Relaxed structures: R32 Ni3S2(10-11) on I4/mmm BaO2(110)

7 cells of Ni3S2(10-11) on 6 of BaO2(110), with [2-31-1] along [1-11]; the film is strained by +0.6% and −3.8% in the plane and +1.9% along its normal. The learned potential PET-MAD placed the film on the substrate, for up to three pairs of terminations. DFT then relaxed up to 6 Å on each side of the interface, with the rest of the substrate held and the rest of the film rigid, and the same atoms of each slab alone.

The interface (42 Ba, 63 Ni, 84 O and 42 S atoms), relaxed in r2SCAN+rVV10:
231
Lattice="-8.6688 0 0 -1.2749 -12.6382 0 0 0 43.2" pbc="T T F"
O -7.701 -10.991 6.947
O -3.366 -10.991 6.947
Ba -6.628 -8.429 6.94
Ba -2.294 -8.429 6.94
O -8.721 -6.778 6.947
O -4.386 -6.778 6.947
Ba -7.648 -4.216 6.94
Ba -3.314 -4.216 6.94
O -5.406 -2.565 6.947
O -1.072 -2.565 6.947
Ba -8.668 -0.003 6.94
Ba -4.334 -0.003 6.94
O -8.866 -10.077 6.95
O -4.532 -10.077 6.95
O -5.551 -5.864 6.95
O -1.217 -5.864 6.95
O -6.571 -1.651 6.95
O -2.237 -1.651 6.95
O -6.193 -12.18 9.557
O -1.858 -12.18 9.557
Ba -8.287 -10.536 9.585
Ba -3.953 -10.536 9.585
O -6.045 -8.884 9.552
O -1.711 -8.884 9.552
O -7.213 -7.967 9.557
O -2.878 -7.967 9.557
Ba -4.972 -6.323 9.585
Ba -0.638 -6.323 9.585
O -7.065 -4.671 9.552
O -2.731 -4.671 9.552
O -8.232 -3.755 9.557
O -3.898 -3.755 9.557
Ba -5.992 -2.11 9.585
Ba -1.658 -2.11 9.585
O -8.085 -0.458 9.552
O -3.75 -0.458 9.552
O -7.701 -10.992 12.268
O -3.367 -10.992 12.268
O -8.872 -10.071 12.268
O -4.537 -10.071 12.268
Ba -6.629 -8.425 12.268
Ba -2.295 -8.425 12.268
O -8.721 -6.78 12.268
O -4.386 -6.78 12.268
O -5.557 -5.859 12.268
O -1.223 -5.859 12.268
Ba -7.649 -4.213 12.268
Ba -3.315 -4.213 12.268
O -5.406 -2.567 12.268
O -1.072 -2.567 12.268
O -6.577 -1.646 12.268
O -2.243 -1.646 12.268
Ba -4.334 0 12.268
Ba 0 0 12.268
O -6.195 -12.178 14.948
O -1.86 -12.178 14.948
Ba -8.287 -10.532 14.948
Ba -3.952 -10.532 14.948
O -6.044 -8.886 14.948
O -1.709 -8.886 14.948
O -7.215 -7.965 14.948
O -2.88 -7.965 14.948
Ba -4.972 -6.319 14.948
Ba -0.637 -6.319 14.948
O -7.064 -4.673 14.948
O -2.729 -4.673 14.948
O -8.235 -3.752 14.948
O -3.9 -3.752 14.948
Ba -5.992 -2.106 14.948
Ba -1.657 -2.106 14.948
O -8.083 -0.461 14.948
O -3.749 -0.461 14.948
O -7.701 -10.992 17.629
O -3.367 -10.992 17.629
O -8.872 -10.071 17.629
O -4.537 -10.071 17.629
Ba -6.629 -8.425 17.629
Ba -2.295 -8.425 17.629
O -8.721 -6.78 17.629
O -4.386 -6.78 17.629
O -5.557 -5.859 17.629
O -1.223 -5.859 17.629
Ba -7.649 -4.213 17.629
Ba -3.315 -4.213 17.629
O -5.406 -2.567 17.629
O -1.072 -2.567 17.629
O -6.577 -1.646 17.629
O -2.243 -1.646 17.629
Ba -4.334 0 17.629
Ba 0 0 17.629
O -1.867 -12.203 20.344
Ba -8.298 -10.548 20.308
Ba -3.972 -10.547 20.31
O -6.087 -8.857 20.333
O -1.707 -8.867 20.284
O -2.876 -7.962 20.27
Ba -4.969 -6.319 20.303
Ba -0.642 -6.313 20.265
O -7.095 -4.664 20.337
Ba -5.97 -2.094 20.319
Ba -1.633 -2.101 20.304
O -8.096 -0.475 20.311
O -6.151 -12.206 20.351
O -7.249 -7.941 20.374
O -2.678 -4.677 20.375
O -8.256 -3.751 20.398
O -3.839 -3.765 20.366
O -3.717 -0.486 20.419
O -3.391 -11.015 22.843
O -6.55 -1.673 22.85
O -7.741 -10.996 22.85
O -8.87 -10.055 22.891
O -4.535 -10.096 22.94
Ba -2.34 -8.485 22.932
O -4.362 -6.753 22.864
O -5.556 -5.891 22.852
O -5.353 -2.538 22.885
Ba -6.604 -8.473 23.02
O -0.957 -6.038 22.959
Ba -7.517 -4.19 23.047
O -1.231 -2.462 23.049
Ba -9.927 -12.589 23.066
Ba -5.663 -12.597 23.129
Ba -3.327 -4.25 23.055
O -2.141 -1.575 23.811
O -8.846 -6.905 23.864
Ni -9.091 -6.811 25.785
Ni -2.252 -1.526 25.796
S -3.634 -11.914 25.944
S -5.595 -6.573 25.934
S -7.498 -1.123 25.939
S -7.168 -10.135 25.958
S -9.124 -4.621 25.96
S -3.998 -2.917 26.012
Ni -2.05 -10.476 26.112
S -2.047 -8.309 26.051
Ni -7.256 -12.278 26.154
Ni -5.56 -8.713 26.155
Ni -4.094 -5.081 26.195
Ni -7.5 -3.25 26.165
Ni -0.507 -0.101 26.939
Ni -5.345 -10.95 27.023
Ni -8.865 -9.099 26.951
Ni -7.253 -5.514 26.951
Ni -2.174 -3.713 26.983
Ni -5.673 -1.885 27.039
Ni -3.753 -7.316 27.055
S -9.738 -10.909 28.049
S -8.184 -7.272 27.972
Ni -0.818 -5.507 28.007
S -1.444 -1.874 27.974
Ni -2.734 -0.11 28.002
Ni -7.562 -10.866 28.113
S -4.608 -9.127 28.088
Ni -2.42 -9.102 28.125
Ni -5.982 -7.282 28.094
S -3.003 -5.504 28.075
S -6.542 -3.696 28.087
Ni -4.363 -3.658 28.141
Ni -7.916 -1.857 28.112
S -4.926 -0.085 28.059
Ni -9.009 -6.855 30.042
Ni -2.27 -1.44 30.043
Ni -7.068 -12.28 30.066
S -3.629 -11.87 30.072
Ni -1.94 -10.485 30.072
S -7.167 -10.045 30.105
Ni -5.479 -8.666 30.075
S -2.018 -8.248 30.11
S -5.57 -6.441 30.092
Ni -3.865 -5.063 30.078
S -9.099 -4.643 30.075
Ni -7.415 -3.255 30.077
S -3.95 -2.823 30.115
S -7.495 -1.022 30.096
Ni -5.334 -10.905 31.109
Ni -8.867 -9.1 31.109
Ni -3.732 -7.294 31.109
Ni -7.265 -5.489 31.109
Ni -2.129 -3.683 31.109
Ni -5.662 -1.878 31.109
Ni -0.526 -0.072 31.109
S -9.748 -10.903 32.123
Ni -7.561 -10.921 32.147
S -4.612 -9.097 32.123
Ni -2.425 -9.116 32.147
S -8.145 -7.292 32.123
Ni -5.958 -7.31 32.147
S -3.009 -5.486 32.123
Ni -0.822 -5.505 32.147
S -6.542 -3.681 32.123
Ni -4.356 -3.699 32.147
Ni -7.889 -1.894 32.147
S -1.406 -1.875 32.123
S -4.939 -0.07 32.123
Ni -2.753 -0.088 32.147
Ni -7.05 -12.319 34.123
Ni -1.915 -10.514 34.123
Ni -5.448 -8.708 34.123
Ni -8.981 -6.903 34.123
Ni -3.845 -5.098 34.123
Ni -7.378 -3.292 34.123
Ni -2.242 -1.487 34.123
S -3.635 -11.866 34.165
S -7.169 -10.06 34.165
S -2.033 -8.255 34.165
S -5.566 -6.45 34.165
S -9.099 -4.644 34.165
S -3.963 -2.839 34.165
S -7.496 -1.033 34.165
Ni -5.359 -10.891 35.223
Ni -8.892 -9.085 35.223
Ni -3.756 -7.28 35.223
Ni -7.289 -5.475 35.223
Ni -2.154 -3.669 35.223
Ni -5.687 -1.864 35.223
Ni -0.551 -0.058 35.223
Ni -7.68 -11.003 36.096
Ni -2.545 -9.197 36.096
Ni -6.078 -7.392 36.096
Ni -0.942 -5.587 36.096
Ni -4.475 -3.781 36.096
Ni -8.008 -1.976 36.096
Ni -2.872 -0.17 36.096
S -1.146 -10.847 36.264
S -4.679 -9.041 36.264
S -8.212 -7.236 36.264
S -3.076 -5.431 36.264
S -6.609 -3.625 36.264
S -1.474 -1.82 36.264
S -5.007 -0.014 36.264

The strained slab of R32 Ni3S2(10-11) alone (63 Ni and 42 S atoms), relaxed in r2SCAN+rVV10:
105
Lattice="-8.6688 0 0 -1.2749 -12.6382 0 0 0 24" pbc="T T F"
S -3.64 -11.952 6.826
S -7.174 -10.146 6.826
S -2.038 -8.341 6.826
S -5.571 -6.536 6.826
S -9.104 -4.73 6.826
S -3.968 -2.925 6.826
S -7.501 -1.119 6.826
Ni -7.204 -12.3 7.006
Ni -2.068 -10.495 7.006
Ni -5.601 -8.69 7.006
Ni -9.134 -6.884 7.006
Ni -3.999 -5.079 7.006
Ni -7.532 -3.273 7.006
Ni -2.396 -1.468 7.006
Ni -5.333 -10.943 7.884
Ni -8.867 -9.137 7.884
Ni -3.731 -7.332 7.884
Ni -7.264 -5.527 7.884
Ni -2.128 -3.721 7.884
Ni -5.661 -1.916 7.884
Ni -0.525 -0.11 7.884
S -9.739 -10.923 8.936
S -4.604 -9.117 8.936
S -8.137 -7.312 8.936
S -3.001 -5.506 8.936
S -6.534 -3.701 8.936
S -1.398 -1.895 8.936
S -4.931 -0.09 8.936
Ni -7.551 -10.904 8.981
Ni -2.416 -9.098 8.981
Ni -5.949 -7.293 8.981
Ni -0.813 -5.487 8.981
Ni -4.346 -3.682 8.981
Ni -7.879 -1.876 8.981
Ni -2.744 -0.071 8.981
Ni -7.064 -12.295 10.958
S -3.619 -11.874 10.985
Ni -1.928 -10.489 10.958
S -7.152 -10.069 10.985
Ni -5.462 -8.684 10.958
S -2.016 -8.263 10.985
Ni -8.995 -6.878 10.958
S -5.55 -6.458 10.985
Ni -3.859 -5.073 10.958
S -9.083 -4.652 10.985
Ni -7.392 -3.268 10.958
S -3.947 -2.847 10.985
Ni -2.256 -1.462 10.958
S -7.48 -1.041 10.985
Ni -5.321 -10.922 12
Ni -8.854 -9.116 12
Ni -3.718 -7.311 12
Ni -7.251 -5.505 12
Ni -2.115 -3.7 12
Ni -5.648 -1.894 12
Ni -0.513 -0.089 12
S -9.734 -10.919 13.015
Ni -7.547 -10.938 13.039
S -4.598 -9.114 13.015
Ni -2.412 -9.133 13.039
S -8.131 -7.308 13.015
Ni -5.945 -7.327 13.039
S -2.996 -5.503 13.015
Ni -0.809 -5.522 13.039
S -6.529 -3.698 13.015
Ni -4.342 -3.716 13.039
Ni -7.875 -1.911 13.039
S -1.393 -1.892 13.015
S -4.926 -0.087 13.015
Ni -2.739 -0.105 13.039
Ni -7.037 -12.336 15.014
Ni -1.901 -10.531 15.014
Ni -5.434 -8.725 15.014
Ni -8.967 -6.92 15.014
Ni -3.831 -5.114 15.014
Ni -7.364 -3.309 15.014
Ni -2.229 -1.503 15.014
S -3.622 -11.883 15.056
S -7.155 -10.077 15.056
S -2.019 -8.272 15.056
S -5.552 -6.466 15.056
S -9.085 -4.661 15.056
S -3.95 -2.855 15.056
S -7.483 -1.05 15.056
Ni -5.345 -10.908 16.115
Ni -8.879 -9.102 16.115
Ni -3.743 -7.297 16.115
Ni -7.276 -5.491 16.115
Ni -2.14 -3.686 16.115
Ni -5.673 -1.88 16.115
Ni -0.537 -0.075 16.115
Ni -7.667 -11.02 16.987
Ni -2.531 -9.214 16.987
Ni -6.064 -7.409 16.987
Ni -0.928 -5.603 16.987
Ni -4.462 -3.798 16.987
Ni -7.994 -1.992 16.987
Ni -2.859 -0.187 16.987
S -1.132 -10.864 17.156
S -4.665 -9.058 17.156
S -8.198 -7.253 17.156
S -3.063 -5.447 17.156
S -6.596 -3.642 17.156
S -1.46 -1.836 17.156
S -4.993 -0.031 17.156
